Relaxed structures from a DFT study of interstitial H in amorphous InGaZnO4 (cooled at 3 K/ps)

They can include metastable forms and reference structures, such as a clean host or a free molecule. Learned potentials proposed many of the starting structures, and made any amorphous part.

A periodic cell (Ga24HIn24O96Zn24, charge +1), relaxed in HSE06:
169
Lattice="12.854 0 0 0 12.854 0 0 0 12.854" pbc="T T T"
In 3.422 3.979 0.039
O 0.212 7.862 0.107
In 6.072 11.802 0.385
O 12.571 2.363 0.514
O 5.097 2.752 0.689
O 1.8 12.784 0.743
Zn 1.191 6.186 0.805
In 11.673 11.612 0.761
O 9.979 12.832 0.801
Ga 11.916 4.046 0.865
O 10.525 9.943 0.941
Ga 1.745 8.862 0.997
O 7.841 10.775 1.001
O 10.317 7.17 1.106
In 3.682 0.955 1.236
Ga 11.674 8.531 1.18
In 5.539 5.992 1.292
O 7.427 6.858 1.258
O 0.337 10.134 1.26
O 7.871 2.618 1.379
Zn 9.702 1.739 1.512
O 2.475 2.691 1.503
Zn 8.519 4.519 1.606
In 7.069 8.872 1.711
O 10.399 3.636 1.834
O 3.557 5.227 1.788
O 2.877 10.118 1.822
O 0.162 5.037 1.943
O 5.538 0.329 1.996
In 0.817 1.527 2.027
O 4.909 7.861 2.09
O 1.763 7.433 2.263
O 5.774 10.416 2.462
O 12.496 12.629 2.468
In 6.062 2.564 2.602
Zn 9.008 10.898 2.581
In 1.408 11.359 2.644
O 6.27 4.709 2.757
Ga 4.278 9.479 2.769
Zn 3.428 6.801 3.015
O 2.337 0.334 3.126
O 11.873 8.257 3.088
O 8.66 8.914 3.115
Zn 3.059 3.928 3.189
In 9.989 7.079 3.223
H 0.349 3.641 3.316
O 10.269 1.266 3.407
O 8.798 5.346 3.441
Zn 6.1 12.055 3.537
In 0.336 6.41 3.643
O 4.239 2.468 3.671
O 0.01 2.797 3.674
In 10.7 3.804 3.904
O 7.976 12.091 3.909
Ga 11.345 12.711 3.908
O 10.527 11.015 4.007
Ga 7.072 5.652 4.128
O 11.381 5.683 4.22
Ga 3.529 0.95 4.37
O 6.893 2.085 4.414
O 0.538 10.419 4.401
O 3.714 9.304 4.499
Ga 11.571 9.474 4.527
O 1.807 4.614 4.596
O 6.758 7.421 4.63
In 8.664 1.268 4.692
O 3.968 6.284 4.736
O 4.547 12.315 4.729
Zn 8.284 8.526 5.01
O 1.237 7.355 5.233
O 10.223 7.992 5.228
Zn 1.888 9.13 5.169
O 12.213 0.237 5.478
Zn 1.184 2.911 5.452
Zn 8.889 11.356 5.453
O 9.921 2.95 5.561
In 4.931 7.926 5.679
O 2.485 1.472 5.777
O 6.746 4.886 5.753
Ga 2.458 6.038 5.856
Zn 6.368 3.003 5.979
Ga 4.044 11.201 6.089
O 9.279 0.159 6.283
O 11.731 9.92 6.372
In 0.294 11.48 6.362
Zn 11.246 1.603 6.469
O 8.562 9.789 6.532
O 5.292 9.936 6.492
O 2.292 10.638 6.57
Zn 10.541 6.735 6.707
O 0.103 2.652 7.087
O 3.469 7.225 7.129
O 4.962 2.622 7.181
Ga 3.552 1.529 7.277
Ga 6.928 5.814 7.301
O 11.298 5.112 7.38
O 1.488 5.422 7.366
O 6.277 7.586 7.451
Ga 10.264 9.672 7.481
O 4.004 12.557 7.484
O 7.672 2.703 7.59
In 9.534 3.9 7.603
O 8.713 5.871 7.661
Ga 0.042 4.386 7.824
In 6.823 9.772 7.798
Zn 8.51 0.873 7.895
O 10.307 2.019 8.052
O 10.265 8.029 8.295
O 6.944 11.9 8.262
O 0.585 12.04 8.417
Zn 1.779 6.996 8.534
O 10.208 11.144 8.529
O 2.543 2.303 8.56
O 5.855 5.078 8.637
In 4.716 6.908 8.801
In 2.326 10.805 8.776
In 0.744 1.421 8.947
In 6.073 2.918 8.931
Ga 5.276 12.298 8.865
O 1.902 8.826 9.145
Zn 8.729 7.079 9.303
Zn 2.673 4.014 9.548
O 0.561 3.953 9.609
O 4.276 10.895 9.559
Zn 8.514 11.478 9.568
O 5.143 1.089 9.663
O 3.108 5.924 9.726
O 7.589 9.622 9.677
O 8.75 0.674 9.84
O 9.819 3.857 9.817
Ga 10.118 1.989 9.904
O 11.858 1.039 9.978
Zn 11.299 7.844 9.985
In 11.612 11.562 9.998
O 0.182 6.839 10.09
O 7.086 6.954 10.305
O 4.788 8.248 10.446
O 2.029 0.562 10.546
O 12.015 9.577 10.509
O 6.766 3.441 10.791
Ga 3.733 1.242 10.856
Ga 0.354 5.22 10.944
Zn 6.424 5.3 10.915
O 9.916 6.768 10.921
In 0.957 8.714 11.01
Ga 6.635 8.686 10.983
O 3.511 3.045 11.066
Ga 3.96 9.822 11.18
O 2.185 10.64 11.155
O 9.72 11.466 11.229
Ga 10.004 4.911 11.254
Zn 3.47 6.721 11.502
O 10.04 1.874 11.822
Ga 9.121 0.235 11.929
Zn 11.97 1.353 11.916
Ga 1.618 12.231 11.888
O 12.571 12.224 11.854
O 11.727 4.745 12.005
O 1.824 5.293 12.107
O 5.553 10.073 12.105
O 4.918 5.579 12.213
O 4.309 0.149 12.267
O 7.315 0.331 12.254
O 2.749 8.4 12.262
O 8.014 8.574 12.299
In 6.787 2.286 12.427
Zn 9.103 10.146 12.473
O 8.702 5.097 12.561
Ga 8.868 6.975 12.764

A periodic cell (Ga24HIn24O96Zn24, charge +1), relaxed in r2SCAN:
169
Lattice="12.854 0 0 0 12.854 0 0 0 12.854" pbc="T T T"
In 3.454 3.99 0.002
O 0.246 7.868 0.059
In 6.083 11.815 0.421
O 12.599 2.388 0.503
O 5.127 2.769 0.668
Ga 11.915 4.071 0.825
Zn 1.212 6.195 0.764
In 11.708 11.602 0.753
O 1.803 12.784 0.759
O 10.001 12.827 0.812
Ga 1.791 8.862 0.978
O 10.543 9.934 0.98
O 7.882 10.795 0.991
O 10.345 7.179 1.074
In 3.69 0.955 1.245
Ga 11.727 8.521 1.172
In 5.565 5.997 1.282
O 7.456 6.874 1.254
O 0.351 10.092 1.288
O 7.899 2.638 1.426
Zn 9.707 1.744 1.472
O 2.493 2.709 1.467
Zn 8.585 4.524 1.674
O 3.585 5.231 1.747
In 7.069 8.9 1.69
O 10.439 3.607 1.849
O 2.926 10.139 1.777
O 0.022 5.199 1.868
O 5.559 0.374 2.029
In 0.831 1.563 2.054
O 4.955 7.889 2.116
O 1.82 7.444 2.226
O 5.787 10.475 2.45
O 12.533 12.597 2.462
In 6.037 2.602 2.614
Zn 9.07 10.918 2.551
In 1.452 11.357 2.643
O 6.295 4.733 2.78
Ga 4.301 9.504 2.774
Zn 3.451 6.751 3.007
O 2.413 0.325 3.126
O 11.884 8.167 3.1
O 8.669 8.965 3.123
Zn 2.918 3.907 3.15
In 9.936 7.15 3.167
O 10.304 1.234 3.398
O 8.825 5.44 3.435
In 0.431 6.355 3.627
Zn 6.155 12.09 3.55
O 4.199 2.533 3.707
O 0.085 2.511 3.762
In 11.059 3.418 3.856
O 8.037 12.104 3.892
Ga 11.409 12.69 3.906
O 10.579 10.995 4.036
Ga 7.104 5.695 4.133
Ga 3.594 0.96 4.378
O 6.844 2.039 4.426
O 1.837 4.912 4.384
O 11.537 5.409 4.408
O 0.555 10.411 4.409
Ga 11.64 9.428 4.543
O 3.743 9.467 4.529
In 8.658 1.284 4.673
O 4.044 6.39 4.742
O 6.803 7.462 4.654
O 4.658 12.369 4.781
Zn 8.326 8.55 5.027
O 10.254 7.922 5.22
Zn 1.929 9.133 5.192
O 1.19 7.423 5.279
Zn 0.825 2.085 5.437
H 11.559 5.345 5.394
Zn 8.962 11.348 5.422
O 12.286 0.237 5.507
O 9.964 2.895 5.536
In 4.974 7.994 5.691
O 2.487 1.232 5.824
O 6.806 4.886 5.755
Ga 2.475 6.086 5.796
Zn 6.347 3.014 5.963
Ga 4.068 11.186 6.047
O 9.315 0.161 6.287
O 11.757 9.884 6.396
In 0.341 11.432 6.406
Zn 11.079 1.387 6.544
O 8.618 9.804 6.539
O 5.353 9.966 6.506
O 2.328 10.621 6.59
Zn 10.44 6.798 6.829
O 11.36 5.097 7.144
O 3.475 7.281 7.125
O 0.032 2.539 7.155
O 4.944 2.605 7.162
Ga 3.561 1.472 7.304
O 1.538 5.412 7.321
Ga 6.962 5.828 7.301
In 9.551 3.869 7.526
O 6.331 7.605 7.47
Ga 10.295 9.712 7.518
O 4.014 12.498 7.54
O 7.66 2.684 7.557
Ga 0.102 4.342 7.715
O 8.758 5.87 7.687
In 6.878 9.786 7.816
Zn 8.423 0.829 7.919
O 10.233 1.981 8.086
O 7.012 11.949 8.251
O 10.246 8.07 8.354
O 2.557 2.311 8.547
Zn 1.79 7.014 8.479
O 10.236 11.207 8.526
O 0.594 12.035 8.46
O 5.876 5.09 8.63
In 4.727 6.935 8.791
In 2.406 10.842 8.796
In 6.066 2.926 8.922
Ga 5.33 12.288 8.887
In 0.733 1.474 9.001
O 1.933 8.839 9.122
Zn 8.726 7.108 9.338
O 0.57 3.942 9.541
Zn 2.714 4.03 9.482
O 4.365 10.879 9.612
Zn 8.556 11.488 9.606
O 5.183 1.086 9.67
O 3.111 5.931 9.701
O 7.627 9.655 9.709
O 9.848 3.883 9.77
O 8.726 0.675 9.893
Ga 10.085 2.008 9.932
O 11.828 1.063 10.017
O 0.184 6.837 10.039
Zn 11.304 7.849 10.047
In 11.668 11.585 9.998
O 7.102 6.969 10.321
O 4.814 8.252 10.453
O 12.017 9.583 10.526
O 2.056 0.586 10.551
O 6.838 3.46 10.764
Ga 3.771 1.254 10.861
Ga 0.366 5.209 10.887
Zn 6.436 5.304 10.887
O 9.92 6.765 10.934
O 3.58 3.071 11.009
In 0.984 8.716 10.982
Ga 6.651 8.703 11.007
Ga 10.002 4.894 11.244
Ga 3.987 9.813 11.224
O 2.212 10.654 11.15
O 9.769 11.471 11.248
Zn 3.485 6.718 11.482
Ga 9.122 0.233 11.942
Zn 11.962 1.369 11.941
O 10.008 1.915 11.864
O 11.74 4.72 11.944
Ga 1.659 12.248 11.896
O 12.61 12.238 11.855
O 1.833 5.29 12.066
O 4.948 5.594 12.18
O 2.798 8.406 12.245
O 5.585 10.045 12.159
O 4.303 0.125 12.268
O 7.321 0.35 12.291
O 8.053 8.586 12.296
In 6.86 2.339 12.438
Zn 9.146 10.143 12.474
O 8.735 5.069 12.591
Ga 8.88 6.964 12.755

A periodic cell (Ga24HIn24O96Zn24, charge +1), relaxed in HSE06:
169
Lattice="12.854 0 0 0 12.854 0 0 0 12.854" pbc="T T T"
In 3.454 3.992 0.021
O 0.232 7.893 0.061
In 6.084 11.824 0.391
O 12.603 2.377 0.515
O 5.127 2.766 0.678
Ga 11.91 4.051 0.833
Zn 1.152 6.209 0.753
In 11.713 11.618 0.762
O 1.817 12.777 0.755
O 10.006 12.831 0.799
Ga 1.786 8.856 0.985
O 10.549 9.966 0.998
O 7.86 10.797 0.993
O 10.328 7.227 1.069
In 3.696 0.956 1.237
O 7.427 6.92 1.22
Ga 11.725 8.548 1.181
In 5.564 6.009 1.29
O 0.351 10.1 1.291
O 7.892 2.637 1.409
Zn 9.695 1.733 1.488
O 2.499 2.694 1.467
Zn 8.594 4.519 1.677
In 7.061 8.914 1.693
O 3.616 5.207 1.765
O 2.907 10.117 1.812
O 10.443 3.589 1.869
O 12.844 5.201 1.871
O 5.556 0.355 2.002
In 0.843 1.556 2.053
O 4.931 7.873 2.126
O 1.802 7.426 2.218
O 5.777 10.449 2.449
O 12.539 12.597 2.465
In 6.047 2.613 2.609
Zn 9.057 10.928 2.557
In 1.45 11.357 2.64
O 6.33 4.741 2.762
Ga 4.295 9.486 2.787
Zn 3.433 6.732 3.009
O 2.409 0.315 3.121
In 9.918 7.193 3.146
O 11.872 8.174 3.103
O 8.648 8.978 3.127
Zn 2.943 3.895 3.159
O 10.301 1.216 3.409
O 8.83 5.487 3.416
Zn 6.149 12.074 3.526
In 0.425 6.337 3.631
O 4.219 2.507 3.69
O 0.083 2.482 3.763
In 11.077 3.405 3.861
O 8.03 12.109 3.899
Ga 11.422 12.688 3.913
O 10.583 11.001 4.045
Ga 7.114 5.704 4.131
Ga 3.599 0.943 4.364
O 6.877 2.075 4.412
O 1.846 4.916 4.37
O 11.565 5.372 4.439
O 0.554 10.415 4.41
O 3.75 9.448 4.54
Ga 11.637 9.432 4.541
In 8.663 1.282 4.674
O 6.795 7.461 4.665
O 4.031 6.396 4.755
O 4.65 12.347 4.762
Zn 8.319 8.547 5.033
O 10.245 7.919 5.21
Zn 1.93 9.135 5.18
O 1.19 7.421 5.26
Zn 0.834 2.078 5.445
H 11.587 5.304 5.42
Zn 8.97 11.36 5.423
O 12.287 0.22 5.519
O 9.972 2.892 5.53
In 4.967 7.984 5.701
O 2.518 1.268 5.81
O 6.811 4.898 5.75
Ga 2.466 6.088 5.794
Zn 6.356 3.025 5.963
Ga 4.074 11.188 6.053
O 9.308 0.175 6.288
O 11.754 9.881 6.392
In 0.335 11.417 6.407
Zn 11.076 1.396 6.538
O 8.617 9.813 6.539
O 5.343 9.956 6.517
O 2.327 10.635 6.591
Zn 10.442 6.787 6.819
O 3.477 7.275 7.135
O 0.046 2.532 7.165
O 4.958 2.619 7.172
O 11.361 5.085 7.156
Ga 3.576 1.489 7.3
O 1.525 5.415 7.309
Ga 6.959 5.827 7.301
In 9.559 3.871 7.536
O 6.324 7.599 7.473
Ga 10.293 9.704 7.516
O 4.041 12.52 7.508
O 7.667 2.697 7.566
Ga 0.106 4.334 7.724
O 8.754 5.858 7.685
In 6.875 9.794 7.803
Zn 8.431 0.845 7.922
O 10.243 1.998 8.087
O 10.251 8.063 8.343
O 7 11.945 8.26
O 0.605 12.023 8.45
Zn 1.799 7.002 8.489
O 10.247 11.19 8.532
O 2.557 2.293 8.552
O 5.877 5.094 8.633
In 4.726 6.933 8.79
In 2.389 10.817 8.788
In 6.079 2.931 8.922
Ga 5.317 12.297 8.876
In 0.747 1.438 8.987
O 1.922 8.835 9.13
Zn 8.729 7.085 9.34
O 0.577 3.96 9.547
Zn 2.701 4.018 9.508
O 4.332 10.898 9.592
Zn 8.556 11.482 9.598
O 5.167 1.096 9.657
O 3.122 5.929 9.705
O 7.612 9.653 9.684
O 9.848 3.881 9.785
O 8.745 0.675 9.885
Ga 10.102 2.008 9.928
O 11.846 1.048 10.003
Zn 11.312 7.85 10.035
In 11.657 11.578 10.01
O 0.191 6.842 10.063
O 7.105 6.961 10.332
O 4.819 8.258 10.44
O 12.029 9.587 10.514
O 2.049 0.588 10.562
O 6.803 3.452 10.778
Ga 3.761 1.26 10.855
Ga 0.37 5.212 10.898
Zn 6.409 5.303 10.893
O 9.929 6.76 10.925
O 3.554 3.068 11.039
In 0.984 8.723 10.985
Ga 6.657 8.703 10.991
Ga 3.986 9.816 11.202
O 2.213 10.653 11.152
O 9.763 11.474 11.244
Ga 10.011 4.899 11.252
Zn 3.476 6.715 11.488
O 10.033 1.904 11.847
Ga 9.131 0.241 11.929
Zn 11.973 1.365 11.935
Ga 1.655 12.243 11.895
O 12.606 12.232 11.861
O 11.746 4.713 11.954
O 1.829 5.294 12.083
O 5.579 10.067 12.132
O 4.938 5.597 12.201
O 2.783 8.409 12.242
O 4.317 0.151 12.264
O 7.332 0.357 12.282
O 8.068 8.602 12.263
In 6.836 2.325 12.44
Zn 9.149 10.158 12.493
O 8.759 5.092 12.607
Ga 8.876 6.985 12.744

A periodic cell (Ga24HIn24O96Zn24, charge +1), relaxed in r2SCAN:
169
Lattice="12.854 0 0 0 12.854 0 0 0 12.854" pbc="T T T"
O 0.25 7.898 0.084
In 6.022 11.804 0.417
O 12.491 2.402 0.556
O 5.096 2.739 0.643
Zn 1.318 6.215 0.797
In 11.687 11.629 0.783
O 1.762 12.834 0.752
Ga 11.88 4.128 0.901
O 10.55 9.936 0.868
Ga 1.767 8.924 0.983
O 7.829 10.788 0.952
O 9.924 12.784 0.969
O 10.346 7.147 1.085
Ga 11.676 8.515 1.143
In 3.636 0.981 1.219
In 5.558 6.014 1.244
O 7.474 6.864 1.279
O 0.37 10.184 1.254
O 7.899 2.59 1.423
Zn 9.753 1.8 1.534
O 2.453 2.758 1.459
Zn 8.479 4.544 1.737
O 3.545 5.296 1.698
In 7.097 8.887 1.729
O 2.932 10.21 1.753
O 10.405 3.693 1.923
O 0.147 5.171 1.876
O 4.998 7.919 1.941
O 5.481 0.368 2.043
In 0.769 1.669 2.115
O 1.81 7.521 2.242
O 5.786 10.463 2.525
Zn 9.034 11.018 2.5
O 12.518 12.676 2.473
In 6.021 2.571 2.591
O 6.402 4.678 2.63
In 1.448 11.443 2.607
Ga 4.298 9.462 2.671
O 2.364 0.428 3.12
Zn 2.894 3.959 3.07
Zn 3.398 6.791 3.067
O 11.892 8.29 3.05
O 8.755 9.016 3.063
In 10.008 7.068 3.223
O 10.329 1.322 3.434
O 8.744 5.46 3.513
In 0.337 6.493 3.595
Zn 6.122 12.107 3.57
O 4.174 2.629 3.741
O 0.109 2.735 3.823
O 8.013 12.164 3.869
Ga 11.378 12.744 3.909
In 11.04 3.7 3.97
O 10.566 11.057 4.018
Ga 6.984 5.752 4.095
O 2.138 5.353 4.295
O 11.417 5.698 4.295
O 4.794 6.183 4.293
O 3.641 8.88 4.292
Ga 3.558 1.033 4.37
O 6.79 2.023 4.434
O 0.58 10.494 4.389
Ga 11.617 9.486 4.533
In 8.656 1.367 4.646
O 6.919 7.565 4.635
O 4.562 12.38 4.75
H 4.531 5.398 4.787
Zn 8.422 8.654 4.963
Zn 1.922 9.202 5.137
O 10.316 8.056 5.223
O 0.978 7.567 5.352
Zn 8.945 11.404 5.396
O 12.281 0.305 5.502
Zn 0.73 2.037 5.464
O 9.939 2.962 5.569
In 5.08 7.988 5.574
O 6.674 4.928 5.734
O 2.45 1.267 5.827
Zn 6.331 3.033 5.963
Ga 2.132 6.229 5.95
Ga 4.083 11.36 6.181
O 9.29 0.218 6.261
O 5.29 10.003 6.384
O 11.746 9.991 6.381
In 0.352 11.486 6.374
Zn 11.018 1.432 6.549
O 8.597 9.864 6.525
Zn 10.631 6.716 6.615
O 2.366 10.642 6.558
O 3.578 7.049 6.788
O 12.842 2.517 7.21
O 4.893 2.682 7.16
Ga 3.507 1.563 7.307
Ga 6.91 5.85 7.289
O 11.263 5.09 7.4
O 1.332 5.459 7.409
O 6.239 7.643 7.442
Ga 10.283 9.699 7.492
O 7.601 2.709 7.551
In 9.487 3.888 7.587
O 8.694 5.876 7.631
O 3.99 12.605 7.588
In 6.826 9.822 7.75
Ga 12.822 4.285 7.836
Zn 8.371 0.848 7.888
O 10.181 1.99 8.113
O 6.925 11.97 8.175
O 10.284 8.025 8.26
O 0.594 12.044 8.436
O 10.183 11.175 8.547
O 2.492 2.344 8.563
O 5.81 5.128 8.626
Zn 1.545 6.934 8.685
In 4.609 6.941 8.687
In 2.336 10.805 8.801
In 6.022 2.953 8.927
Ga 5.303 12.315 8.932
In 0.697 1.429 9.017
O 1.94 8.771 9.12
Zn 8.768 7.049 9.258
Zn 2.65 4.03 9.536
O 0.531 3.937 9.63
O 4.316 10.866 9.556
Zn 8.494 11.525 9.6
O 5.161 1.11 9.706
O 3.05 5.948 9.658
O 7.541 9.728 9.669
O 8.607 0.67 9.845
O 9.754 3.828 9.843
O 11.774 1.048 10.028
Ga 9.988 1.95 9.96
Zn 11.248 7.865 10
In 11.588 11.594 10.023
O 0.125 6.838 10.125
O 7.125 6.996 10.24
O 4.774 8.227 10.395
O 12.001 9.587 10.472
O 2.016 0.599 10.566
O 6.784 3.494 10.763
Zn 6.423 5.356 10.825
Ga 3.735 1.255 10.877
O 9.906 6.749 10.916
Ga 6.641 8.695 10.95
O 3.542 3.071 11.015
Ga 0.311 5.201 10.976
In 0.945 8.745 11.017
O 2.166 10.665 11.107
Ga 3.962 9.801 11.188
Ga 9.958 4.889 11.269
O 9.717 11.498 11.274
Zn 3.499 6.758 11.45
Zn 11.942 1.394 11.944
O 9.956 1.818 11.902
Ga 1.618 12.249 11.904
O 12.567 12.249 11.865
O 11.689 4.723 12.001
Ga 9.071 0.173 12.106
O 1.84 5.324 12.051
O 4.937 5.609 12.138
O 5.553 10.057 12.102
O 2.781 8.441 12.235
O 4.242 0.093 12.262
O 7.263 0.35 12.304
O 8.018 8.554 12.269
In 6.881 2.366 12.428
Zn 9.103 10.102 12.44
O 8.694 5.059 12.611
In 3.463 4.016 12.838
Ga 8.864 6.95 12.779

A periodic cell (Ga24HIn24O96Zn24, charge +1), relaxed in HSE06:
169
Lattice="12.854 0 0 0 12.854 0 0 0 12.854" pbc="T T T"
In 3.455 4.02 0.006
O 0.223 7.943 0.083
In 6.014 11.83 0.262
O 12.531 2.396 0.551
O 5.092 2.696 0.663
O 1.79 12.81 0.748
Zn 1.233 6.256 0.759
In 11.677 11.651 0.794
Ga 11.889 4.103 0.898
O 10.533 9.983 0.936
O 9.874 12.754 0.942
Ga 1.779 8.932 0.996
O 10.332 7.198 1.093
O 7.646 10.69 1.068
In 3.65 0.955 1.202
In 5.55 6.065 1.224
O 7.418 6.995 1.23
Ga 11.665 8.552 1.166
O 0.385 10.203 1.252
O 7.88 2.591 1.385
Zn 9.723 1.77 1.522
O 2.473 2.732 1.458
Zn 8.502 4.543 1.708
O 3.591 5.267 1.712
O 2.947 10.205 1.82
O 10.409 3.662 1.908
O 0.141 5.165 1.863
O 5.446 0.185 1.96
O 4.919 7.908 1.971
In 0.789 1.668 2.114
In 7.05 8.848 2.072
O 1.794 7.502 2.219
Zn 9.019 11.038 2.499
O 12.518 12.685 2.462
In 6.038 2.626 2.579
O 6.43 4.715 2.569
In 1.442 11.446 2.611
Ga 4.254 9.426 2.783
O 2.347 0.423 3.124
Zn 2.93 3.953 3.067
Zn 3.392 6.768 3.082
O 11.904 8.3 3.064
O 8.846 9.028 3.137
O 5.827 10.201 3.119
In 10.049 7.066 3.236
O 10.319 1.311 3.422
O 8.738 5.504 3.457
In 0.354 6.478 3.591
Zn 6.123 12.063 3.55
O 4.205 2.596 3.695
O 0.098 2.716 3.811
In 11.046 3.683 3.949
O 8.024 12.197 3.864
Ga 11.39 12.758 3.905
O 10.582 11.08 4.037
Ga 6.985 5.757 4.069
O 11.432 5.672 4.233
O 2.155 5.352 4.296
O 4.83 6.137 4.312
O 3.538 8.723 4.327
Ga 3.555 1.03 4.355
O 6.836 2.086 4.393
O 0.572 10.5 4.393
O 6.908 7.596 4.539
Ga 11.601 9.492 4.535
In 8.663 1.361 4.643
H 4.561 5.376 4.83
O 4.559 12.401 4.752
Zn 8.445 8.61 5.012
Zn 1.867 9.18 5.178
O 10.337 8.026 5.251
O 0.947 7.525 5.37
Zn 8.965 11.416 5.379
O 12.285 0.312 5.5
Zn 0.725 2.047 5.464
O 9.952 2.963 5.554
In 5.079 7.978 5.556
O 6.752 4.935 5.716
O 2.475 1.35 5.804
Zn 6.365 3.045 5.96
Ga 2.14 6.222 5.957
Ga 4.075 11.377 6.172
O 9.287 0.231 6.262
O 5.235 9.987 6.405
O 11.739 10 6.381
In 0.336 11.489 6.362
Zn 11.009 1.444 6.54
O 8.599 9.881 6.521
O 2.354 10.662 6.544
Zn 10.636 6.727 6.684
O 3.594 7.024 6.792
O 4.911 2.708 7.146
O 0.003 2.513 7.222
Ga 3.521 1.6 7.292
Ga 6.932 5.849 7.28
O 11.274 5.07 7.4
O 1.34 5.449 7.412
O 6.252 7.632 7.386
Ga 10.283 9.708 7.496
O 4.002 12.644 7.547
O 7.615 2.704 7.564
In 9.499 3.889 7.596
O 8.708 5.864 7.649
In 6.807 9.856 7.703
Ga 12.834 4.28 7.845
Zn 8.385 0.845 7.91
O 10.189 2.005 8.116
O 6.919 11.998 8.176
O 10.284 8.044 8.269
O 0.623 12.053 8.399
O 2.507 2.325 8.582
O 5.819 5.119 8.59
O 10.19 11.173 8.56
Zn 1.565 6.924 8.701
In 4.642 6.93 8.672
In 2.313 10.786 8.772
In 6.029 2.966 8.912
Ga 5.283 12.34 8.901
In 0.714 1.386 8.986
O 1.924 8.779 9.121
Zn 8.765 7.043 9.28
O 4.281 10.895 9.509
O 0.537 3.957 9.637
Zn 2.636 4.032 9.555
O 3.079 5.952 9.65
O 7.492 9.733 9.602
Zn 8.492 11.483 9.603
O 5.141 1.134 9.678
O 8.683 0.643 9.874
O 9.753 3.825 9.868
O 11.8 1.026 10.011
Ga 10.034 1.962 9.959
Zn 11.259 7.874 10.004
O 0.143 6.85 10.142
In 11.546 11.585 10.065
O 7.071 6.986 10.181
O 4.761 8.235 10.365
O 12.021 9.601 10.459
O 1.984 0.622 10.586
Ga 3.706 1.282 10.841
O 6.755 3.486 10.765
Zn 6.412 5.354 10.836
O 9.93 6.734 10.877
Ga 6.648 8.696 10.911
O 3.526 3.087 11.042
Ga 0.309 5.21 10.981
In 0.946 8.76 11.019
Ga 3.951 9.808 11.128
O 2.166 10.675 11.088
Ga 9.96 4.909 11.282
O 9.681 11.451 11.301
Zn 3.495 6.767 11.439
Zn 11.988 1.399 11.927
O 10.013 1.814 11.9
Ga 1.614 12.246 11.899
O 12.558 12.245 11.88
Ga 9.093 0.195 12.025
O 11.691 4.722 12.009
O 5.54 10.09 12.021
O 1.838 5.337 12.057
O 4.929 5.612 12.145
O 8.119 8.561 12.077
O 4.246 0.131 12.213
O 2.764 8.458 12.23
O 7.287 0.363 12.258
In 6.841 2.353 12.417
O 8.691 5.13 12.618
Zn 9.022 10.131 12.569
Ga 8.85 7.019 12.792
